Relaxed structures from a DFT study of the reaction Cl* + H* → HCl(g) (recombinative desorption) at neighbouring atoms of two dimers in one row (Si-Cl and Si-H) on otherwise clean Si(001)-2×1, strained by +3.0% in its plane

They can include metastable forms and reference structures, such as a clean host or a free molecule. Learned potentials proposed many of the starting structures, and made any amorphous part.

A slab (ClH33Si112), relaxed in r2SCAN+rVV10 with the first 64 atoms held:
146
Lattice="15.836 0 0 0 15.836 0 0 0 22.5" pbc="T T F"
H 1.98 0.826 6
H 5.939 0.826 6
H 9.898 0.826 6
H 13.857 0.826 6
H 1.98 3.134 6
H 5.939 3.134 6
H 9.898 3.134 6
H 13.857 3.134 6
H 1.98 4.785 6
H 5.939 4.785 6
H 9.898 4.785 6
H 13.857 4.785 6
H 1.98 7.093 6
H 5.939 7.093 6
H 9.898 7.093 6
H 13.857 7.093 6
H 1.98 8.743 6
H 5.939 8.743 6
H 9.898 8.743 6
H 13.857 8.743 6
H 1.98 11.052 6
H 5.939 11.052 6
H 9.898 11.052 6
H 13.857 11.052 6
H 1.98 12.703 6
H 5.939 12.703 6
H 9.898 12.703 6
H 13.857 12.703 6
H 1.98 15.011 6
H 5.939 15.011 6
H 9.898 15.011 6
H 13.857 15.011 6
Si 1.98 1.98 6.943
Si 5.939 1.98 6.943
Si 9.898 1.98 6.943
Si 13.857 1.98 6.943
Si 1.98 5.939 6.943
Si 5.939 5.939 6.943
Si 9.898 5.939 6.943
Si 13.857 5.939 6.943
Si 1.98 9.898 6.943
Si 5.939 9.898 6.943
Si 9.898 9.898 6.943
Si 13.857 9.898 6.943
Si 1.98 13.857 6.943
Si 5.939 13.857 6.943
Si 9.898 13.857 6.943
Si 13.857 13.857 6.943
Si 0 1.98 8.273
Si 3.959 1.98 8.273
Si 7.918 1.98 8.273
Si 11.877 1.98 8.273
Si 0 5.939 8.273
Si 3.959 5.939 8.273
Si 7.918 5.939 8.273
Si 11.877 5.939 8.273
Si 0 9.898 8.273
Si 3.959 9.898 8.273
Si 7.918 9.898 8.273
Si 11.877 9.898 8.273
Si 0 13.857 8.273
Si 3.959 13.857 8.273
Si 7.918 13.857 8.273
Si 11.877 13.857 8.273
Si 4.013 0.001 9.591
Si 15.821 0.001 9.599
Si 3.976 3.959 9.604
Si 7.865 3.962 9.602
Si 11.889 3.96 9.604
Si 15.777 3.959 9.596
Si 4.018 7.916 9.591
Si 7.91 7.926 9.614
Si 11.935 7.923 9.606
Si 15.826 7.917 9.601
Si 3.973 11.876 9.599
Si 7.86 11.873 9.596
Si 11.897 11.874 9.6
Si 15.781 11.876 9.592
Si 7.9 15.833 9.6
Si 11.927 15.832 9.603
Si 2.011 0.002 10.819
Si 1.946 3.959 10.821
Si 9.87 3.981 10.835
Si 2.016 7.914 10.821
Si 1.948 11.875 10.82
Si 9.871 11.854 10.816
Si 9.917 15.831 10.836
Si 9.938 7.937 10.855
Si 5.955 0.006 11.022
Si 13.883 0.003 11.028
Si 5.915 3.966 11.037
Si 13.832 3.961 11.031
Si 5.955 7.911 11.026
Si 13.89 7.911 11.032
Si 5.911 11.869 11.029
Si 13.84 11.869 11.026
Si 1.978 1.98 12.105
Si 9.893 1.986 12.114
Si 1.982 5.937 12.11
Si 9.887 5.952 12.128
Si 1.984 9.894 12.104
Si 9.891 13.831 12.091
Si 1.978 13.857 12.099
Si 9.886 9.925 12.155
Si 5.931 1.98 12.414
Si 13.86 1.98 12.415
Si 5.948 5.944 12.429
Si 13.858 5.935 12.421
Si 5.924 9.883 12.409
Si 13.882 9.892 12.412
Si 5.912 13.861 12.395
Si 13.875 13.851 12.4
Si 3.828 1.881 13.623
Si 11.753 1.895 13.609
Si 0.128 2.08 13.624
Si 8.033 2.084 13.616
Si 0.128 5.835 13.623
Si 8.059 5.917 13.621
Si 3.837 6.035 13.623
Si 11.757 6.045 13.627
Si 3.83 9.791 13.624
Si 8.016 9.857 13.61
Si 0.14 9.992 13.621
Si 0.133 13.758 13.619
Si 8.01 13.799 13.586
Si 11.764 13.911 13.579
Si 3.822 13.959 13.621
Si 11.809 9.773 13.66
Si 1.01 0.003 14.33
Si 8.923 0.009 14.317
Si 2.95 3.959 14.332
Si 10.874 3.982 14.312
Si 1.01 7.91 14.334
Si 2.952 11.874 14.326
Si 11.043 11.826 14.394
Si 8.72 7.905 14.781
Si 8.674 11.833 14.751
Si 8.652 3.989 14.901
Si 11.144 15.811 14.896
Si 3.235 0.002 14.985
Si 0.725 3.958 14.985
Si 3.232 7.913 14.977
Si 11.159 7.907 15.002
Si 0.73 11.876 14.973
H 8.334 11.883 16.201
Cl 7.865 7.933 16.685

A slab (ClH33Si112), relaxed in r2SCAN+rVV10 with the first 64 atoms held:
146
Lattice="15.836 0 0 0 15.836 0 0 0 22.5" pbc="T T F"
H 1.98 0.826 6
H 5.939 0.826 6
H 9.898 0.826 6
H 13.857 0.826 6
H 1.98 3.134 6
H 5.939 3.134 6
H 9.898 3.134 6
H 13.857 3.134 6
H 1.98 4.785 6
H 5.939 4.785 6
H 9.898 4.785 6
H 13.857 4.785 6
H 1.98 7.093 6
H 5.939 7.093 6
H 9.898 7.093 6
H 13.857 7.093 6
H 1.98 8.743 6
H 5.939 8.743 6
H 9.898 8.743 6
H 13.857 8.743 6
H 1.98 11.052 6
H 5.939 11.052 6
H 9.898 11.052 6
H 13.857 11.052 6
H 1.98 12.703 6
H 5.939 12.703 6
H 9.898 12.703 6
H 13.857 12.703 6
H 1.98 15.011 6
H 5.939 15.011 6
H 9.898 15.011 6
H 13.857 15.011 6
Si 1.98 1.98 6.943
Si 5.939 1.98 6.943
Si 9.898 1.98 6.943
Si 13.857 1.98 6.943
Si 1.98 5.939 6.943
Si 5.939 5.939 6.943
Si 9.898 5.939 6.943
Si 13.857 5.939 6.943
Si 1.98 9.898 6.943
Si 5.939 9.898 6.943
Si 9.898 9.898 6.943
Si 13.857 9.898 6.943
Si 1.98 13.857 6.943
Si 5.939 13.857 6.943
Si 9.898 13.857 6.943
Si 13.857 13.857 6.943
Si 0 1.98 8.273
Si 3.959 1.98 8.273
Si 7.918 1.98 8.273
Si 11.877 1.98 8.273
Si 0 5.939 8.273
Si 3.959 5.939 8.273
Si 7.918 5.939 8.273
Si 11.877 5.939 8.273
Si 0 9.898 8.273
Si 3.959 9.898 8.273
Si 7.918 9.898 8.273
Si 11.877 9.898 8.273
Si 0 13.857 8.273
Si 3.959 13.857 8.273
Si 7.918 13.857 8.273
Si 11.877 13.857 8.273
Si 4.015 0.002 9.594
Si 15.816 0 9.604
Si 3.977 3.959 9.602
Si 7.868 3.963 9.605
Si 11.89 3.961 9.602
Si 15.783 3.959 9.59
Si 4.013 7.917 9.591
Si 7.897 7.919 9.598
Si 11.927 7.921 9.601
Si 15.822 7.918 9.601
Si 3.977 11.877 9.599
Si 7.876 11.874 9.606
Si 11.9 11.874 9.598
Si 15.786 11.877 9.59
Si 7.902 15.834 9.604
Si 11.915 15.832 9.61
Si 2.01 0.001 10.82
Si 1.949 3.959 10.819
Si 9.876 3.974 10.844
Si 2.012 7.917 10.821
Si 9.916 7.93 10.826
Si 1.952 11.877 10.819
Si 9.892 11.86 10.837
Si 9.909 15.819 10.855
Si 5.958 0.005 11.027
Si 5.915 3.962 11.037
Si 13.839 3.96 11.016
Si 5.952 7.914 11.021
Si 13.881 7.921 11.03
Si 5.916 11.875 11.029
Si 13.845 11.877 11.018
Si 13.873 15.834 11.037
Si 1.979 1.981 12.104
Si 9.874 1.979 12.121
Si 1.981 5.937 12.104
Si 9.873 5.963 12.113
Si 1.982 9.898 12.104
Si 9.894 9.889 12.122
Si 9.893 13.832 12.13
Si 1.98 13.857 12.102
Si 5.932 1.981 12.42
Si 13.871 1.99 12.408
Si 5.937 5.944 12.418
Si 13.877 5.934 12.403
Si 5.927 9.889 12.403
Si 13.876 9.906 12.406
Si 13.87 13.845 12.414
Si 5.923 13.86 12.405
Si 3.828 1.882 13.623
Si 11.763 1.949 13.595
Si 0.132 2.084 13.625
Si 8.032 2.076 13.627
Si 0.135 5.835 13.623
Si 8.043 5.909 13.616
Si 3.832 6.037 13.621
Si 11.774 5.998 13.594
Si 3.832 9.797 13.62
Si 8.03 9.895 13.59
Si 11.774 9.899 13.6
Si 0.135 10.001 13.621
Si 0.134 13.754 13.621
Si 8.02 13.799 13.602
Si 11.765 13.839 13.611
Si 3.827 13.959 13.621
Si 1.007 0.002 14.328
Si 2.949 3.96 14.333
Si 10.817 3.981 14.321
Si 1.007 7.918 14.327
Si 2.954 11.877 14.329
Si 8.801 0.008 14.452
Si 8.653 7.916 14.743
Si 11.066 7.942 14.718
Si 11.088 11.862 14.709
Si 11.072 15.819 14.699
Si 8.682 11.844 14.788
Si 8.604 3.993 14.927
Si 3.23 0.002 14.981
Si 0.724 3.959 14.992
Si 3.228 7.917 14.972
Si 0.731 11.878 14.982
H 8.196 11.846 16.197
Cl 7.952 7.945 16.702

A slab (ClH33Si112), relaxed in r2SCAN+rVV10 with the first 64 atoms held:
146
Lattice="15.836 0 0 0 15.836 0 0 0 25" pbc="T T F"
H 1.98 0.826 6
H 5.939 0.826 6
H 9.898 0.826 6
H 13.857 0.826 6
H 1.98 3.134 6
H 5.939 3.134 6
H 9.898 3.134 6
H 13.857 3.134 6
H 1.98 4.785 6
H 5.939 4.785 6
H 9.898 4.785 6
H 13.857 4.785 6
H 1.98 7.093 6
H 5.939 7.093 6
H 9.898 7.093 6
H 13.857 7.093 6
H 1.98 8.743 6
H 5.939 8.743 6
H 9.898 8.743 6
H 13.857 8.743 6
H 1.98 11.052 6
H 5.939 11.052 6
H 9.898 11.052 6
H 13.857 11.052 6
H 1.98 12.703 6
H 5.939 12.703 6
H 9.898 12.703 6
H 13.857 12.703 6
H 1.98 15.011 6
H 5.939 15.011 6
H 9.898 15.011 6
H 13.857 15.011 6
Si 1.98 1.98 6.942
Si 5.939 1.98 6.942
Si 9.898 1.98 6.942
Si 13.857 1.98 6.942
Si 1.98 5.939 6.942
Si 5.939 5.939 6.942
Si 9.898 5.939 6.942
Si 13.857 5.939 6.942
Si 1.98 9.898 6.942
Si 5.939 9.898 6.942
Si 9.898 9.898 6.942
Si 13.857 9.898 6.942
Si 1.98 13.857 6.942
Si 5.939 13.857 6.942
Si 9.898 13.857 6.942
Si 13.857 13.857 6.942
Si 0 1.98 8.273
Si 3.959 1.98 8.273
Si 7.918 1.98 8.273
Si 11.877 1.98 8.273
Si 0 5.939 8.273
Si 3.959 5.939 8.273
Si 7.918 5.939 8.273
Si 11.877 5.939 8.273
Si 0 9.898 8.273
Si 3.959 9.898 8.273
Si 7.918 9.898 8.273
Si 11.877 9.898 8.273
Si 0 13.857 8.273
Si 3.959 13.857 8.273
Si 7.918 13.857 8.273
Si 11.877 13.857 8.273
Si 4.014 0.001 9.591
Si 15.821 0.001 9.599
Si 3.976 3.96 9.604
Si 7.865 3.962 9.602
Si 11.889 3.96 9.605
Si 15.777 3.959 9.596
Si 4.018 7.916 9.592
Si 7.91 7.925 9.613
Si 11.935 7.923 9.606
Si 15.826 7.917 9.601
Si 3.973 11.876 9.599
Si 7.862 11.873 9.596
Si 11.897 11.874 9.601
Si 15.781 11.876 9.592
Si 7.9 15.833 9.6
Si 11.927 15.832 9.603
Si 2.011 0.002 10.819
Si 1.946 3.959 10.821
Si 9.869 3.981 10.836
Si 2.016 7.914 10.821
Si 1.949 11.875 10.82
Si 9.872 11.852 10.818
Si 9.917 15.829 10.837
Si 9.937 7.935 10.855
Si 5.956 0.006 11.022
Si 13.883 0.003 11.028
Si 5.915 3.966 11.038
Si 13.832 3.962 11.031
Si 5.956 7.911 11.026
Si 13.89 7.912 11.033
Si 5.912 11.869 11.029
Si 13.84 11.869 11.027
Si 1.979 1.98 12.105
Si 9.893 1.985 12.114
Si 1.982 5.937 12.109
Si 9.888 5.951 12.13
Si 1.984 9.895 12.104
Si 9.893 13.829 12.093
Si 1.979 13.857 12.099
Si 9.886 9.922 12.156
Si 5.932 1.98 12.414
Si 13.861 1.981 12.415
Si 5.949 5.944 12.429
Si 13.856 5.936 12.422
Si 5.926 9.883 12.41
Si 13.881 9.893 12.413
Si 5.913 13.861 12.395
Si 13.875 13.852 12.4
Si 3.829 1.881 13.623
Si 11.753 1.897 13.609
Si 0.128 2.08 13.624
Si 8.033 2.086 13.617
Si 0.127 5.836 13.623
Si 8.06 5.919 13.623
Si 3.837 6.035 13.622
Si 11.757 6.049 13.629
Si 3.83 9.792 13.623
Si 8.018 9.858 13.613
Si 0.14 9.992 13.621
Si 0.133 13.759 13.619
Si 8.012 13.799 13.587
Si 11.766 13.913 13.581
Si 3.823 13.959 13.621
Si 11.808 9.777 13.662
Si 1.011 0.003 14.33
Si 8.925 0.009 14.317
Si 2.951 3.96 14.333
Si 10.876 3.984 14.312
Si 1.01 7.911 14.334
Si 2.954 11.875 14.326
Si 11.047 11.831 14.404
Si 8.724 7.906 14.784
Si 8.676 11.834 14.753
Si 8.654 3.99 14.901
Si 11.146 15.814 14.898
Si 3.236 0.002 14.985
Si 0.725 3.958 14.984
Si 3.232 7.913 14.975
Si 11.164 7.911 15.009
Si 0.731 11.877 14.973
H 8.33 11.885 16.201
Cl 7.871 7.933 16.689

A slab (ClH33Si112), relaxed in r2SCAN+rVV10 with the first 64 atoms held:
146
Lattice="15.836 0 0 0 15.836 0 0 0 25" pbc="T T F"
H 1.98 0.826 6
H 5.939 0.826 6
H 9.898 0.826 6
H 13.857 0.826 6
H 1.98 3.134 6
H 5.939 3.134 6
H 9.898 3.134 6
H 13.857 3.134 6
H 1.98 4.785 6
H 5.939 4.785 6
H 9.898 4.785 6
H 13.857 4.785 6
H 1.98 7.093 6
H 5.939 7.093 6
H 9.898 7.093 6
H 13.857 7.093 6
H 1.98 8.743 6
H 5.939 8.743 6
H 9.898 8.743 6
H 13.857 8.743 6
H 1.98 11.052 6
H 5.939 11.052 6
H 9.898 11.052 6
H 13.857 11.052 6
H 1.98 12.703 6
H 5.939 12.703 6
H 9.898 12.703 6
H 13.857 12.703 6
H 1.98 15.011 6
H 5.939 15.011 6
H 9.898 15.011 6
H 13.857 15.011 6
Si 1.98 1.98 6.942
Si 5.939 1.98 6.942
Si 9.898 1.98 6.942
Si 13.857 1.98 6.942
Si 1.98 5.939 6.942
Si 5.939 5.939 6.942
Si 9.898 5.939 6.942
Si 13.857 5.939 6.942
Si 1.98 9.898 6.942
Si 5.939 9.898 6.942
Si 9.898 9.898 6.942
Si 13.857 9.898 6.942
Si 1.98 13.857 6.942
Si 5.939 13.857 6.942
Si 9.898 13.857 6.942
Si 13.857 13.857 6.942
Si 0 1.98 8.273
Si 3.959 1.98 8.273
Si 7.918 1.98 8.273
Si 11.877 1.98 8.273
Si 0 5.939 8.273
Si 3.959 5.939 8.273
Si 7.918 5.939 8.273
Si 11.877 5.939 8.273
Si 0 9.898 8.273
Si 3.959 9.898 8.273
Si 7.918 9.898 8.273
Si 11.877 9.898 8.273
Si 0 13.857 8.273
Si 3.959 13.857 8.273
Si 7.918 13.857 8.273
Si 11.877 13.857 8.273
Si 4.015 0.001 9.594
Si 15.816 0 9.604
Si 3.978 3.959 9.602
Si 7.868 3.962 9.605
Si 11.89 3.961 9.602
Si 15.783 3.959 9.59
Si 4.013 7.917 9.591
Si 7.897 7.919 9.598
Si 11.927 7.921 9.601
Si 15.822 7.918 9.601
Si 3.977 11.877 9.599
Si 7.876 11.874 9.606
Si 11.9 11.874 9.598
Si 15.786 11.877 9.59
Si 7.902 15.834 9.604
Si 11.915 15.832 9.61
Si 2.01 0.001 10.82
Si 1.95 3.959 10.819
Si 9.876 3.974 10.844
Si 2.012 7.917 10.821
Si 9.916 7.93 10.826
Si 1.952 11.877 10.819
Si 9.892 11.86 10.838
Si 9.909 15.819 10.855
Si 5.958 0.005 11.027
Si 5.915 3.962 11.036
Si 13.839 3.96 11.016
Si 5.952 7.914 11.021
Si 13.881 7.921 11.03
Si 5.916 11.874 11.029
Si 13.845 11.877 11.018
Si 13.873 15.834 11.037
Si 1.979 1.981 12.105
Si 9.874 1.979 12.121
Si 1.981 5.937 12.104
Si 9.873 5.963 12.113
Si 1.982 9.898 12.104
Si 9.894 9.889 12.122
Si 9.894 13.831 12.13
Si 1.98 13.857 12.102
Si 5.932 1.981 12.419
Si 13.87 1.99 12.407
Si 5.937 5.944 12.418
Si 13.877 5.934 12.403
Si 5.928 9.889 12.403
Si 13.875 9.906 12.406
Si 13.869 13.845 12.414
Si 5.923 13.86 12.405
Si 3.828 1.882 13.623
Si 11.762 1.949 13.595
Si 0.132 2.084 13.624
Si 8.032 2.077 13.627
Si 0.135 5.835 13.623
Si 8.043 5.909 13.616
Si 3.832 6.036 13.621
Si 11.774 5.998 13.594
Si 3.832 9.797 13.619
Si 8.03 9.895 13.59
Si 11.774 9.899 13.6
Si 0.135 10.001 13.621
Si 0.134 13.755 13.621
Si 8.02 13.798 13.602
Si 11.765 13.839 13.611
Si 3.827 13.959 13.621
Si 1.007 0.002 14.328
Si 2.949 3.96 14.333
Si 10.817 3.982 14.321
Si 1.007 7.918 14.327
Si 2.954 11.877 14.329
Si 8.803 0.008 14.448
Si 8.653 7.916 14.743
Si 11.067 7.942 14.719
Si 11.089 11.862 14.709
Si 11.073 15.819 14.701
Si 8.683 11.844 14.788
Si 8.604 3.993 14.927
Si 3.23 0.002 14.981
Si 0.724 3.959 14.991
Si 3.228 7.917 14.971
Si 0.731 11.878 14.982
H 8.196 11.846 16.197
Cl 7.952 7.945 16.702

A slab (H32Si112), relaxed in r2SCAN+rVV10 with the first 64 atoms held:
144
Lattice="15.836 0 0 0 15.836 0 0 0 25" pbc="T T F"
H 1.98 0.826 6
H 5.939 0.826 6
H 9.898 0.826 6
H 13.857 0.826 6
H 1.98 3.134 6
H 5.939 3.134 6
H 9.898 3.134 6
H 13.857 3.134 6
H 1.98 4.785 6
H 5.939 4.785 6
H 9.898 4.785 6
H 13.857 4.785 6
H 1.98 7.093 6
H 5.939 7.093 6
H 9.898 7.093 6
H 13.857 7.093 6
H 1.98 8.743 6
H 5.939 8.743 6
H 9.898 8.743 6
H 13.857 8.743 6
H 1.98 11.052 6
H 5.939 11.052 6
H 9.898 11.052 6
H 13.857 11.052 6
H 1.98 12.703 6
H 5.939 12.703 6
H 9.898 12.703 6
H 13.857 12.703 6
H 1.98 15.011 6
H 5.939 15.011 6
H 9.898 15.011 6
H 13.857 15.011 6
Si 1.98 1.98 6.942
Si 5.939 1.98 6.942
Si 9.898 1.98 6.942
Si 13.857 1.98 6.942
Si 1.98 5.939 6.942
Si 5.939 5.939 6.942
Si 9.898 5.939 6.942
Si 13.857 5.939 6.942
Si 1.98 9.898 6.942
Si 5.939 9.898 6.942
Si 9.898 9.898 6.942
Si 13.857 9.898 6.942
Si 1.98 13.857 6.942
Si 5.939 13.857 6.942
Si 9.898 13.857 6.942
Si 13.857 13.857 6.942
Si 0 1.98 8.273
Si 3.959 1.98 8.273
Si 7.918 1.98 8.273
Si 11.877 1.98 8.273
Si 0 5.939 8.273
Si 3.959 5.939 8.273
Si 7.918 5.939 8.273
Si 11.877 5.939 8.273
Si 0 9.898 8.273
Si 3.959 9.898 8.273
Si 7.918 9.898 8.273
Si 11.877 9.898 8.273
Si 0 13.857 8.273
Si 3.959 13.857 8.273
Si 7.918 13.857 8.273
Si 11.877 13.857 8.273
Si 4.018 0 9.596
Si 7.902 0 9.601
Si 11.921 0 9.603
Si 15.82 0 9.601
Si 3.974 3.96 9.601
Si 7.866 3.959 9.603
Si 11.89 3.961 9.602
Si 15.779 3.961 9.593
Si 4.018 7.918 9.594
Si 7.905 7.918 9.602
Si 11.937 7.918 9.597
Si 15.822 7.918 9.603
Si 3.974 11.876 9.6
Si 7.867 11.877 9.604
Si 11.89 11.875 9.603
Si 15.779 11.875 9.593
Si 2.011 0.001 10.82
Si 9.915 0 10.84
Si 1.946 3.961 10.82
Si 9.872 3.969 10.839
Si 2.014 7.917 10.82
Si 9.932 7.917 10.823
Si 1.947 11.875 10.82
Si 9.873 11.867 10.841
Si 5.962 0 11.033
Si 13.877 0.001 11.028
Si 5.912 3.963 11.031
Si 13.834 3.97 11.024
Si 5.962 7.918 11.028
Si 13.884 7.918 11.035
Si 5.912 11.872 11.032
Si 13.834 11.866 11.025
Si 1.979 1.981 12.103
Si 9.877 1.98 12.119
Si 1.979 5.939 12.106
Si 9.903 5.948 12.115
Si 1.979 9.896 12.105
Si 9.903 9.886 12.114
Si 1.978 13.856 12.101
Si 9.878 13.858 12.122
Si 5.93 1.985 12.414
Si 13.875 1.991 12.4
Si 5.936 5.944 12.416
Si 13.855 5.941 12.423
Si 5.935 9.891 12.416
Si 13.855 9.896 12.423
Si 13.877 13.846 12.4
Si 5.928 13.852 12.414
Si 3.828 1.886 13.619
Si 11.772 1.972 13.588
Si 0.132 2.083 13.623
Si 8.027 2.083 13.619
Si 0.127 5.842 13.622
Si 8.039 5.862 13.62
Si 3.831 6.038 13.622
Si 11.754 6.062 13.638
Si 3.83 9.797 13.622
Si 11.754 9.774 13.636
Si 0.128 9.996 13.622
Si 8.04 9.97 13.618
Si 0.134 13.751 13.621
Si 8.025 13.754 13.619
Si 11.774 13.866 13.589
Si 3.827 13.951 13.618
Si 1.001 0.001 14.329
Si 2.95 3.963 14.334
Si 10.843 4.011 14.314
Si 1.008 7.917 14.335
Si 8.944 7.916 14.324
Si 10.846 11.826 14.311
Si 2.946 11.874 14.33
Si 8.73 0 14.438
Si 11.021 0.001 14.64
Si 3.226 0.001 14.964
Si 0.724 3.963 14.98
Si 8.623 3.974 14.963
Si 3.233 7.917 14.978
Si 11.171 7.918 15.039
Si 0.723 11.873 14.987
Si 8.626 11.86 14.956

A slab (H32Si112), relaxed in r2SCAN+rVV10 with the first 64 atoms held:
144
Lattice="15.836 0 0 0 15.836 0 0 0 25" pbc="T T F"
H 1.98 0.826 6
H 5.939 0.826 6
H 9.898 0.826 6
H 13.857 0.826 6
H 1.98 3.134 6
H 5.939 3.134 6
H 9.898 3.134 6
H 13.857 3.134 6
H 1.98 4.785 6
H 5.939 4.785 6
H 9.898 4.785 6
H 13.857 4.785 6
H 1.98 7.093 6
H 5.939 7.093 6
H 9.898 7.093 6
H 13.857 7.093 6
H 1.98 8.743 6
H 5.939 8.743 6
H 9.898 8.743 6
H 13.857 8.743 6
H 1.98 11.052 6
H 5.939 11.052 6
H 9.898 11.052 6
H 13.857 11.052 6
H 1.98 12.703 6
H 5.939 12.703 6
H 9.898 12.703 6
H 13.857 12.703 6
H 1.98 15.011 6
H 5.939 15.011 6
H 9.898 15.011 6
H 13.857 15.011 6
Si 1.98 1.98 6.942
Si 5.939 1.98 6.942
Si 9.898 1.98 6.942
Si 13.857 1.98 6.942
Si 1.98 5.939 6.942
Si 5.939 5.939 6.942
Si 9.898 5.939 6.942
Si 13.857 5.939 6.942
Si 1.98 9.898 6.942
Si 5.939 9.898 6.942
Si 9.898 9.898 6.942
Si 13.857 9.898 6.942
Si 1.98 13.857 6.942
Si 5.939 13.857 6.942
Si 9.898 13.857 6.942
Si 13.857 13.857 6.942
Si 0 1.98 8.273
Si 3.959 1.98 8.273
Si 7.918 1.98 8.273
Si 11.877 1.98 8.273
Si 0 5.939 8.273
Si 3.959 5.939 8.273
Si 7.918 5.939 8.273
Si 11.877 5.939 8.273
Si 0 9.898 8.273
Si 3.959 9.898 8.273
Si 7.918 9.898 8.273
Si 11.877 9.898 8.273
Si 0 13.857 8.273
Si 3.959 13.857 8.273
Si 7.918 13.857 8.273
Si 11.877 13.857 8.273
Si 4.008 0 9.6
Si 7.904 0.001 9.6
Si 11.933 0.002 9.593
Si 15.822 0.002 9.603
Si 3.973 3.958 9.6
Si 7.869 3.959 9.6
Si 11.89 3.957 9.603
Si 15.78 3.957 9.593
Si 4.009 7.918 9.602
Si 7.9 7.917 9.599
Si 11.918 7.916 9.599
Si 15.821 7.916 9.602
Si 3.977 11.878 9.599
Si 7.868 11.877 9.602
Si 11.892 11.879 9.601
Si 15.796 11.879 9.599
Si 2.004 0.01 10.839
Si 9.93 0.001 10.82
Si 9.873 3.949 10.839
Si 1.947 3.957 10.821
Si 2.002 7.909 10.84
Si 9.913 7.916 10.837
Si 1.964 11.879 10.838
Si 9.875 11.886 10.839
Si 5.962 0.005 11.024
Si 13.878 0.01 11.025
Si 13.834 3.948 11.024
Si 5.916 3.955 11.024
Si 5.962 7.913 11.029
Si 13.872 7.908 11.018
Si 5.915 11.881 11.028
Si 13.841 11.888 11.018
Si 1.974 1.99 12.115
Si 9.903 1.969 12.115
Si 1.973 5.927 12.11
Si 9.876 5.939 12.119
Si 1.999 9.9 12.118
Si 9.877 9.894 12.116
Si 2 13.856 12.119
Si 9.904 13.868 12.11
Si 5.939 1.98 12.41
Si 13.856 1.979 12.424
Si 5.932 5.927 12.408
Si 13.877 5.926 12.402
Si 5.939 9.897 12.404
Si 13.856 9.898 12.381
Si 5.946 13.868 12.406
Si 13.835 13.869 12.403
Si 3.839 1.903 13.618
Si 11.755 1.857 13.637
Si 0.121 2.101 13.635
Si 8.039 2.055 13.619
Si 0.128 5.811 13.635
Si 8.026 5.831 13.618
Si 11.773 5.946 13.586
Si 3.834 6.01 13.613
Si 3.85 9.795 13.614
Si 0.109 9.912 13.589
Si 11.767 9.884 13.588
Si 8.029 9.999 13.615
Si 0.104 13.849 13.586
Si 8.042 13.784 13.614
Si 3.852 13.963 13.616
Si 11.748 13.984 13.636
Si 8.944 0.002 14.32
Si 1.034 0.052 14.311
Si 10.842 3.907 14.307
Si 2.935 3.956 14.323
Si 1.032 7.867 14.305
Si 10.843 11.928 14.306
Si 8.727 7.915 14.435
Si 3.151 11.879 14.433
Si 11.019 7.913 14.642
Si 0.86 11.882 14.641
Si 3.253 0.016 14.959
Si 11.17 0.003 15.04
Si 8.625 3.942 14.962
Si 0.707 3.955 15.036
Si 3.251 7.901 14.952
Si 8.624 11.893 14.955
